Relaxed crystal structures

LaMgGaO4 (Pnma), relaxed in r2SCAN:
{"group": "Pbnm", "cell": {"a": 5.142, "b": 11.471, "c": 6.547}, "sites": [["Mg", "4a", 0, 0, 0], ["La", "4c", 0.9762, 0.2767, 0.25], ["Ga", "4c", 0.4234, 0.074, 0.25], ["O", "4c", 0.7751, 0.076, 0.25], ["O", "4c", 0.2709, 0.4364, 0.25], ["O", "8d", 0.2508, 0.1464, 0.0318]]}

MgInGaO4 (R3m), relaxed in r2SCAN:
{"group": "R3m", "cell": {"a": 3.339, "c": 25.263}, "sites": [["Mg", "3a", 0, 0, 0], ["In", "3a", 0, 0, 0.2137], ["Ga", "3a", 0, 0, 0.4278], ["O", "3a", 0, 0, 0.0914], ["O", "3a", 0, 0, 0.3504], ["O", "3a", 0, 0, 0.504], ["O", "3a", 0, 0, 0.9212]]}

BaCaGa4O8 (Imm2), relaxed in r2SCAN:
{"group": "Imm2", "cell": {"a": 8.238, "b": 9.193, "c": 5.164}, "sites": [["Ba", "2a", 0, 0, 0], ["Ca", "2b", 0, 0.5, 0.42], ["Ga", "8e", 0.2086, 0.3326, 0.9492], ["O", "4c", 0.1918, 0, 0.5635], ["O", "4d", 0, 0.326, 0.0792], ["O", "8e", 0.2044, 0.3349, 0.591]]}

BaCaGa4O8 (P-31m), relaxed in r2SCAN:
{"group": "P-31m", "cell": {"a": 5.351, "c": 7.746}, "sites": [["Ba", "1a", 0, 0, 0], ["Ca", "1b", 0, 0, 0.5], ["Ga", "4h", "1/3", "2/3", 0.2366], ["O", "2c", "1/3", "2/3", 0], ["O", "6k", 0.337, 0, 0.3042]]}

BaCaGa4O8 (Imm2), relaxed in HSEsol:
{"group": "Imm2", "cell": {"a": 8.157, "b": 9.117, "c": 5.122}, "sites": [["Ba", "2a", 0, 0, 0], ["Ca", "2b", 0, 0.5, 0.4225], ["Ga", "8e", 0.2089, 0.3326, 0.9515], ["O", "4c", 0.1919, 0, 0.5661], ["O", "4d", 0, 0.3266, 0.0802], ["O", "8e", 0.2055, 0.3352, 0.5938]]}

BaCaGa4O8 (P-31m), relaxed in HSEsol:
{"group": "P-31m", "cell": {"a": 5.3, "c": 7.701}, "sites": [["Ba", "1a", 0, 0, 0], ["Ca", "1b", 0, 0, 0.5], ["Ga", "4h", "1/3", "2/3", 0.2356], ["O", "2c", "1/3", "2/3", 0], ["O", "6k", 0.3366, 0, 0.3026]]}

MgInGaO4 (P4122), relaxed in r2SCAN:
{"group": "P4_122", "cell": {"a": 6.063, "c": 8.566}, "sites": [["Mg", "4a", 0, 0.235, 0], ["In", "4b", 0.5, 0.2354, 0], ["Ga", "4c", 0.2483, 0.2483, 0.375], ["O", "8d", 0.0022, 0.2417, 0.2423], ["O", "8d", 0.5109, 0.2432, 0.2529]]}
